Relaxed structures from a DFT study of interstitial O near the interface of amorphous Al2O3 on amorphous InGaZn4O7

They can include metastable forms and reference structures, such as a clean host or a free molecule. Learned potentials proposed many of the starting structures, and made any amorphous part.

A periodic cell (Al104Ga22In22O311Zn88), relaxed in HSE06:
547
Lattice="11 11 0 -11 11 0 0 0 25.5228" pbc="T T T"
Al -7.367 12.398 0.008
Zn 3.564 15.39 0.032
O 2.187 11.33 0.08
Al 3.639 12.345 0.062
O -2.426 18.716 0.14
Zn 0.556 1.349 0.198
Zn 2.379 6.898 0.201
O -2.416 7.783 0.173
Zn 4.969 8.278 0.214
Zn 0.545 12.325 0.188
O -5.388 14.932 0.156
O 5.511 14.902 0.161
Al -0.314 4.598 0.327
Al -0.29 15.569 0.304
Zn -5.912 8.656 0.364
Zn 2.23 18.006 0.385
Zn -0.478 18.901 0.419
Zn -0.444 7.92 0.478
O 7.153 9.761 0.54
Ga -4.345 11.519 0.482
Ga 6.666 11.481 0.504
O -3.99 9.749 0.559
In -3.417 5.843 0.668
In -3.417 16.795 0.668
O 3.16 8.816 0.783
O -7.794 8.875 0.774
O -4.996 7.224 1.397
Zn -2.378 13.32 1.399
Zn 8.625 13.29 1.415
O 3.003 16.622 1.411
O 2.965 5.589 1.466
O 6.047 7.152 1.461
O -7.022 12.874 1.677
O 3.972 12.883 1.709
O -0.558 1.562 1.831
O -0.571 12.562 1.821
O -3.224 3.971 2.052
O -0.16 4.493 2.112
O 0.791 7.639 2.136
In -3.26 8.468 2.104
In 7.741 8.458 2.081
O -4.112 12.374 2.086
O 6.871 12.359 2.106
O -3.213 15.001 2.076
O -0.096 15.462 2.084
O 0.885 18.601 2.075
In -5.269 14.203 2.267
In 5.734 14.201 2.257
Zn -6.531 6.531 2.366
Zn 4.437 6.509 2.402
Zn 1.327 5.751 2.534
O -2.413 6.58 2.548
Zn -8.638 8.917 2.621
Zn 2.347 8.876 2.593
Zn 1.373 16.695 2.565
O -2.273 17.619 2.568
Zn -0.303 10.908 2.789
Zn 10.729 10.902 2.808
O -1.466 20.373 2.937
O -1.48 9.371 2.959
O -9.31 10.708 3.008
Ga -7.936 11.977 3.031
Ga 3.057 11.961 3.043
Zn 0.338 2.818 3.15
O 1.672 10.679 3.057
Zn 0.342 13.799 3.151
O -6.13 15.864 3.32
O 4.889 15.888 3.297
Zn -0.531 18.686 3.501
In -2.071 4.828 3.629
Zn -0.518 7.728 3.598
O -7.203 7.92 3.612
O 3.781 7.912 3.628
O -4.05 9.594 3.634
O 6.949 9.572 3.622
In -2.049 15.84 3.65
O 2.185 2.464 3.781
O -6.59 11.033 3.832
Zn 6.299 11.639 3.849
Zn -4.672 11.654 3.844
O 2.181 13.441 3.801
O 4.392 11.018 3.854
O 1.926 5.493 4.437
Zn 5.285 8.936 4.433
Zn -5.724 8.96 4.433
O -5.39 13.535 4.351
O 5.533 13.552 4.36
O 1.973 16.453 4.438
In 3.397 3.902 4.629
Ga -2.364 10.011 4.601
Ga 8.631 9.999 4.576
In 3.466 14.851 4.613
O -0.791 3.412 4.684
O -0.778 14.411 4.675
Zn -5.235 5.724 4.834
O -0.724 11.168 4.785
O 10.269 11.155 4.79
Zn -5.244 16.709 4.842
O 0.922 19.376 4.831
O 0.918 8.405 4.916
O -1.064 6.322 5.017
O -1.023 17.302 5.046
Zn 2.597 7.325 5.091
Zn 1.054 10.357 5.11
Zn 2.608 18.31 5.065
Zn -10.011 10.311 5.248
O -3.42 5.009 5.287
O 7.663 11.416 5.345
O -3.415 16.028 5.284
O -3.327 11.415 5.374
O -4.643 7.375 5.56
O 6.334 7.363 5.565
In 0.368 4.852 5.736
Zn -6.737 11.494 5.711
Zn 4.243 11.457 5.742
In 0.404 15.826 5.738
O -2.072 8.638 5.792
O -2.083 19.622 5.77
Ga -2.869 6.862 5.906
Zn 9.409 12.53 5.937
Ga -2.887 17.865 5.911
Zn -1.585 12.523 5.956
O -6.37 15.627 6.08
O 4.639 15.647 6.081
O -5.94 9.743 6.2
O 5.089 9.737 6.196
O -8.587 11.241 6.198
O 2.387 11.202 6.23
In -4.546 14.217 6.178
In 6.442 14.22 6.182
In -0.262 7.969 6.636
In -0.256 18.921 6.564
O 1.793 3.599 6.667
O 1.799 14.574 6.692
O 3.243 18.723 6.84
O 3.24 7.724 6.864
Zn -4.386 10.799 6.914
Zn 6.628 10.804 6.907
Zn 1.513 1.674 7.021
O -5.626 12.46 7.019
O 5.361 12.456 7.022
Zn 1.51 12.654 7.049
O 8.18 13.447 7.146
O -2.803 13.466 7.15
Zn -5.674 8.123 7.221
Zn 5.305 8.127 7.229
O 0.549 6.167 7.423
Zn -8.203 9.596 7.424
O 0.566 17.162 7.424
O 0.739 20.481 7.432
Zn 2.744 9.579 7.478
O -0.3 1.47 7.596
O 0.751 9.403 7.637
O -0.304 12.457 7.62
O -2.268 6.912 7.734
O -2.273 17.908 7.73
Zn 4.682 5.121 7.966
Zn 4.682 16.116 7.97
O -4.745 15.049 8.182
O 6.252 15.042 8.192
Zn 2.328 17.789 8.235
Zn 2.309 6.8 8.258
Zn -1.3 2.857 8.548
Ga 1.966 3.841 8.522
O -5.399 6.756 8.537
O 5.599 6.76 8.54
O -4.244 9.647 8.454
O 6.769 9.669 8.46
Ga 1.97 14.833 8.541
Zn -6.764 12.19 8.573
Zn 4.235 12.179 8.586
Zn -1.294 13.863 8.559
Zn 0.045 21.821 8.632
Zn 0.038 10.835 8.685
Zn -3.69 5.63 8.831
Zn -4.002 13.377 8.803
Zn 6.991 13.365 8.803
Zn -3.691 16.633 8.833
O -7.164 10.308 8.922
O 3.835 10.299 8.937
O -8.443 13.127 8.889
O 2.56 13.12 8.918
Zn -0.751 5.724 8.964
Zn -0.751 16.726 8.956
O 3.115 5.122 9.113
In -2.676 8.521 9.136
In 8.324 8.517 9.127
O 3.118 16.12 9.123
O -2.211 4.469 9.345
O 0.397 4.011 9.425
O 0.394 15.013 9.433
O -2.212 15.475 9.352
O -1.506 10.128 9.723
O 9.512 10.12 9.695
O 2.4 7.711 9.902
O -5.316 12.413 9.93
O 5.685 12.407 9.94
O 2.363 18.739 9.856
Zn -5.298 10.25 10.095
Zn 5.706 10.245 10.102
O -2.44 13.048 10.088
O 8.563 13.041 10.082
O -9.825 10.962 10.244
O -0.531 7.115 10.288
O 1.175 10.97 10.292
O -0.537 18.122 10.277
O -3.457 7.099 10.417
Zn -5.467 7.281 10.397
Zn 5.528 7.282 10.402
O -3.46 18.101 10.415
In -8.149 9.614 10.684
In 2.852 9.611 10.705
Ga -2.439 11.38 10.841
Ga 8.571 11.367 10.82
In -8.854 12.69 10.967
In 2.154 12.691 11
Ga -2.572 3.678 11.108
Ga 1.104 7.259 11.087
Ga -2.575 14.684 11.114
Ga 1.102 18.259 11.067
Zn 3.475 5.107 11.223
O -6.236 8.846 11.241
Zn 3.478 16.104 11.232
O 4.772 8.849 11.256
Zn 0.407 4.4 11.388
Zn -0.219 9.971 11.419
O -3.837 10.408 11.389
O 7.18 10.395 11.385
Ga -5.596 13.473 11.394
Ga 5.411 13.466 11.404
O -4.393 14.892 11.366
O 6.612 14.887 11.369
Zn 0.406 15.402 11.395
Zn -0.209 20.965 11.388
O -7.298 14.181 11.495
O 3.714 14.183 11.526
Zn -2.009 6.961 11.73
Zn -2.011 17.959 11.724
O -1.401 4.931 11.849
O -7.523 11.315 11.82
O 3.492 11.315 11.834
O -6.049 6.146 11.945
O 4.949 6.141 11.948
O -1.401 15.937 11.854
O 1.202 19.812 12.042
O 1.713 5.759 12.069
O 1.199 8.812 12.059
O 1.715 16.769 12.058
O 0.732 2.652 12.151
O -1.212 11.429 12.19
O 9.8 11.418 12.167
O 0.734 13.661 12.169
O -1.592 8.653 12.665
O -1.596 19.647 12.659
Zn -4.524 5.302 12.778
Zn -4.528 16.299 12.785
O -2.526 2.636 12.9
O -2.534 13.639 12.899
Zn 4.738 7.847 12.985
Zn -6.266 7.855 12.978
Zn -3.253 9.587 13.032
Zn 7.748 9.584 13.037
Ga -0.804 1.964 13.113
O -5.375 12.638 13.138
O 5.638 12.63 13.145
Ga -0.806 12.978 13.134
Al -6.889 11.537 13.419
Al 4.124 11.535 13.434
O -2.998 6.24 13.618
O -3.002 17.236 13.629
Zn 0.026 8.583 13.708
Zn 0.027 19.579 13.689
Zn -1.33 5.288 13.799
Zn -1.332 16.29 13.804
O 3.013 7.535 13.887
O 3.014 18.538 13.888
Al 2.018 6.068 14.028
Al 2.014 17.075 14.037
Zn 1.568 2.704 14.139
O -4.659 8.335 14.106
O 6.333 8.314 14.133
Ga -3.88 13.416 14.119
Ga 7.121 13.427 14.116
Zn -6.682 14.246 14.081
Zn 4.309 14.261 14.071
O 2.747 4.433 14.24
O 0.238 6.675 14.245
Zn 1.571 13.695 14.158
O 2.729 15.436 14.241
O 0.233 17.675 14.244
O -6.773 9.994 14.345
O -7.818 12.664 14.289
O 3.193 12.665 14.299
O -4.807 15.063 14.346
O 6.188 15.07 14.339
O 0.191 1.264 14.431
O -0.431 3.757 14.396
O 4.228 9.988 14.355
O 0.198 12.254 14.437
O -0.455 14.742 14.399
O -3.787 10.644 14.619
O 7.21 10.617 14.633
O 1.241 20.633 14.834
Al -8.142 8.926 14.949
O 1.245 9.635 14.858
Al -3.437 7.32 14.973
Al 2.859 8.92 14.951
Al -3.429 18.313 14.986
Al 5.784 9.75 15.276
Al -5.21 9.768 15.257
Al -10.626 11.006 15.552
Al 0.374 11.01 15.575
O -3.196 12.887 15.775
O 7.794 12.881 15.771
O -1.977 7.834 15.854
O -1.967 18.845 15.855
O 4.37 5.688 16.02
O 1.844 6.002 15.996
O -1.28 10.426 15.972
O 9.721 10.436 15.965
Al -2.87 11.18 15.988
Al 8.124 11.175 15.993
O 4.343 16.691 16.017
O 1.829 17.01 16.003
Al -0.221 3.783 16.111
Al 2.978 4.431 16.146
Al 0.216 6.703 16.062
Al -0.237 14.79 16.114
Al -5.093 15.762 16.061
Al 5.895 15.781 16.053
Al 0.199 17.713 16.066
O -4.202 6.383 16.226
O -6.402 14.24 16.168
O 4.595 14.249 16.158
Al 2.967 15.438 16.153
O 1.508 3.255 16.264
O 1.496 14.267 16.268
O -4.142 17.358 16.266
O -0.879 5.426 16.597
O -7.819 8.42 16.593
O 3.183 8.396 16.591
O -5.669 11.168 16.567
O 5.326 11.154 16.575
O -0.908 16.433 16.583
O -4.646 8.905 16.704
O 6.329 8.884 16.731
O -3.592 4.168 16.965
Al -1.267 8.961 16.968
O -3.604 15.146 16.981
Al -1.258 19.976 16.965
O 0.333 8.184 17.066
O -10.065 11.525 17.052
O 0.909 11.55 17.079
Al -6.146 12.787 17.126
Al 4.847 12.785 17.101
O 0.338 19.194 17.073
O -1.146 2.886 17.239
O -1.14 13.878 17.244
Al 3.517 6.486 17.398
Al 3.505 17.491 17.408
Al 1.632 1.988 17.52
Al -2.439 5.372 17.537
Al 1.624 13.011 17.537
Al -3.02 13.54 17.528
Al 7.966 13.548 17.509
Al -2.488 16.401 17.512
O -3.266 11.012 17.732
O 7.732 10.983 17.733
Al -4.584 7.457 17.787
Al 6.407 7.457 17.825
Al 1.923 8.635 17.831
Al 1.929 19.659 17.839
O 3.073 4.721 17.934
O 3.296 12.545 17.941
O 3.071 15.726 17.941
Al -4.92 10.244 17.981
Al 6.076 10.237 17.999
O -7.701 12.547 17.961
O -4.819 13.344 18.222
O 6.177 13.343 18.188
O -5.982 6.566 18.438
O 5.016 6.549 18.457
O -3.216 6.602 18.554
O 2.43 7.18 18.617
O -3.227 17.613 18.593
O 2.424 18.2 18.628
O -1.511 9.443 18.668
O -1.497 20.443 18.662
O -8.764 10.043 18.844
O 2.256 10.033 18.808
O 1.092 2.926 18.912
O 1.1 13.946 18.933
Al -0.811 3.067 19.089
O -1.829 4.581 19.097
O -5.008 8.821 19.081
O 5.961 8.812 19.115
O -2.18 12.89 19.089
O 8.786 12.893 19.066
Al -0.793 14.094 19.089
O -1.841 15.58 19.068
Al -2.073 11.132 19.223
Al 8.937 11.135 19.234
Al 3.354 11.346 19.235
O -5.896 11.138 19.331
O 5.106 11.14 19.344
Al -7.654 11.341 19.257
Al 2.475 4.14 19.455
Al 2.511 15.188 19.498
Al -5.256 14.12 19.723
Al 5.756 14.103 19.699
O -4.549 4.701 20.036
Al -0.959 19.52 20.045
O 1.139 5.272 20.063
Al -2.829 5.636 20.138
Al -5.813 5.937 20.077
Al 5.179 5.937 20.103
O 0.734 8.4 20.057
Al -0.991 8.52 20.064
O 3.962 14.108 20.108
O -7.053 14.153 20.113
O -4.551 15.713 20.074
O 1.14 16.305 20.072
Al -2.784 16.639 20.137
O 0.763 19.428 20.145
Al 2.029 6.922 20.306
O -0.275 11.229 20.302
O 10.689 11.26 20.255
Al 2.04 17.965 20.336
Al 1.22 10.121 20.362
Al -9.802 10.162 20.425
O -1.609 18.003 20.437
O -1.688 7.024 20.463
Al -5.945 8.648 20.571
Al 5.007 8.667 20.602
O -3.231 10.803 20.557
O 7.765 10.797 20.558
O 3.571 16.57 20.641
O 3.555 5.641 20.682
O -8.535 11.434 20.793
O 2.468 11.394 20.771
O -0.475 3.016 20.919
Al 6.124 11.349 20.892
Al -4.881 11.355 20.873
O -0.473 14.055 20.934
O -7.669 8.329 20.98
O 3.275 8.377 20.974
O -5.101 13.082 21.142
O 5.953 13.086 21.13
O -5.14 7.157 21.188
O 5.76 7.168 21.263
Al 0.541 4.348 21.412
Al 0.552 15.395 21.43
Al -0.258 12.458 21.637
O -1.439 20.198 21.621
Al -0.247 1.426 21.664
O -1.427 9.212 21.658
O -5.697 9.995 21.659
O 5.288 10 21.682
Al 4.326 13.643 21.833
Al -6.735 13.652 21.85
O 2.167 3.762 22.018
O -2.656 5.559 22.006
O 2.149 14.752 22.041
O -2.617 16.594 21.987
O 1.783 6.707 22.115
O 1.847 17.639 22.14
Al -1.997 7.291 22.183
Al -2.576 10.495 22.226
Al 8.434 10.478 22.221
Al -1.922 18.331 22.157
O 1.142 9.783 22.314
O -10.035 10.098 22.359
Al 3.199 5.323 22.48
Al 2.422 11.333 22.549
O -1.751 12.136 22.509
O 9.24 12.136 22.511
Al 3.283 16.333 22.508
Al 2.534 8.395 22.607
Al -8.641 11.338 22.587
Al -8.004 8.067 22.75
O 4.003 12.171 22.735
O -7.039 12.175 22.779
O -6.304 15.117 22.817
O 4.72 15.09 22.815
O 1.074 1.636 22.925
O -0.26 4.825 22.927
O 1.074 12.511 22.9
O -3.372 7.964 22.992
O 7.685 8.015 22.952
O -4.15 11.341 22.968
O 6.857 11.318 22.982
O -0.245 15.859 22.953
Al -5.02 7.222 23.081
Al 6.077 7.251 23.075
O -6.777 6.819 23.161
Al -2.076 4.603 23.335
O 4.223 6.794 23.309
O -0.61 7.475 23.281
Al -2.088 15.647 23.344
O -0.537 18.515 23.265
Al -0.388 9.272 23.381
Al -5.923 10.571 23.382
Al 5.101 10.556 23.417
O -3.44 14.393 23.354
O 7.548 14.384 23.392
Al -0.345 20.323 23.375
O -7.727 9.854 23.474
O 3.26 9.923 23.535
Al -3.088 12.681 23.526
Al 7.91 12.663 23.543
Al 0.769 6.348 23.644
Al 0.829 17.361 23.651
Al 1.646 3.274 23.776
Al 1.671 14.247 23.759
O -2.03 9.955 23.885
O 9.019 9.966 23.88
O 2.184 5.104 24.017
Al -4.935 15.247 23.972
Al 6.044 15.228 24.007
O -5.243 8.877 24.084
O 5.801 8.859 24.09
O 2.283 16.074 24.078
O -4.301 16.873 24.103
O -4.439 5.886 24.203
O 1.853 7.936 24.185
O 1.959 18.874 24.217
Al -3.29 8.899 24.554
Al 7.757 8.912 24.556
O 4.23 6.568 24.744
O 3.029 13.713 24.75
O -7.95 13.82 24.764
Al -8.86 9.593 24.995
O 0.395 14.14 25.045
O 0.388 3.173 25.089
O -1.925 4.763 25.111
O 0.28 9.607 25.072
Al 2.107 9.6 25.063
O -5.941 11.442 25.061
O 5.072 11.432 25.078
O -1.917 15.715 25.128
O 0.325 20.542 25.088
O -2.975 12.494 25.247
O 8.016 12.495 25.264
O 0.356 6.166 25.426
O -8.81 11.366 25.435
O 0.353 17.147 25.407
Zn 3.662 4.504 25.509
